Relaxed point defects in Ta4BeB7 (P63/mmc)

Each is one defect in a periodic cell, named by the atoms that it adds and removes. Nearby atoms may have rearranged, and its site needn't be the most stable one. Unless it was free, the lattice is the bulk crystal's, which may come from another functional.

One interstitial H atom (B42Be6HTa24), relaxed in r2SCAN with the lattice free:
73
Lattice="-3.1385 -5.436 6.5461 -6.277 0 -6.5461 3.1385 -5.436 -6.5461" pbc="T T T"
Ta -3.137 -5.438 -9.827
B -3.136 -7.202 -8.192
B -4.703 -6.342 -8.191
B -1.569 -6.342 -8.191
B -4.669 -4.556 -8.189
B -1.602 -4.554 -8.191
B -3.135 -3.626 -8.188
Ta -4.702 -8.159 -6.554
Ta -3.134 -5.438 -6.555
Ta 0 -5.443 -6.556
Ta -4.712 -2.723 -6.545
Ta -1.564 -2.726 -6.545
Be -6.275 -7.251 -4.967
B -4.706 -9.976 -4.922
B -6.275 -9.131 -4.949
B -3.133 -9.062 -4.919
Be 0.002 -7.251 -4.916
B -3.129 -7.244 -4.923
B -4.648 -6.312 -4.949
B -1.602 -6.322 -4.916
B 1.609 -6.327 -4.916
B -4.701 -4.53 -4.922
B -1.568 -4.536 -4.917
B 1.573 -4.544 -4.923
B -3.135 -3.671 -4.916
B -6.279 -3.625 -4.919
B 0.001 -3.632 -4.919
B -6.277 -1.814 -4.917
Be -3.137 -1.815 -4.914
B -4.745 -0.89 -4.916
H -6.275 -7.251 -3.513
Ta -4.675 -8.174 -3.284
Ta -1.565 -8.158 -3.28
Ta -6.277 -5.404 -3.284
Ta -3.138 -5.44 -3.281
Ta 0 -5.441 -3.28
Ta -4.707 -2.719 -3.279
Ta -1.569 -2.723 -3.279
Ta 1.541 -2.741 -3.284
B -1.525 -9.994 -1.645
Be -3.131 -9.066 -1.639
B 0.003 -9.067 -1.645
B 0.002 -7.251 -1.643
B -3.137 -7.208 -1.643
B -7.844 -6.348 -1.642
B -4.708 -6.345 -1.642
B -1.572 -6.345 -1.645
B -7.883 -4.555 -1.643
B -4.671 -4.553 -1.645
B -1.611 -4.558 -1.645
Be -6.276 -3.621 -1.639
B -3.139 -3.63 -1.645
Be -0.003 -3.631 -1.639
B -3.137 -1.815 -1.646
B 0.001 -1.775 -1.645
B -1.564 -0.91 -1.645
B -6.275 -7.251 -1.55
Ta -1.571 -8.161 -0.008
Ta -6.273 -5.434 0.002
Ta -3.14 -5.437 -0.009
Ta 0 -5.435 -0.008
Ta -4.703 -2.721 -0.01
Ta -1.57 -2.719 -0.01
Ta 0.001 -0.007 -0.009
B -3.142 -7.248 1.624
B -4.67 -6.322 1.63
B -1.626 -6.312 1.597
B -4.704 -4.532 1.629
B -1.578 -4.53 1.623
B -3.14 -3.669 1.63
Ta -6.273 -5.44 3.268
Ta -3.135 -5.44 3.265
Ta -1.568 -2.719 3.266
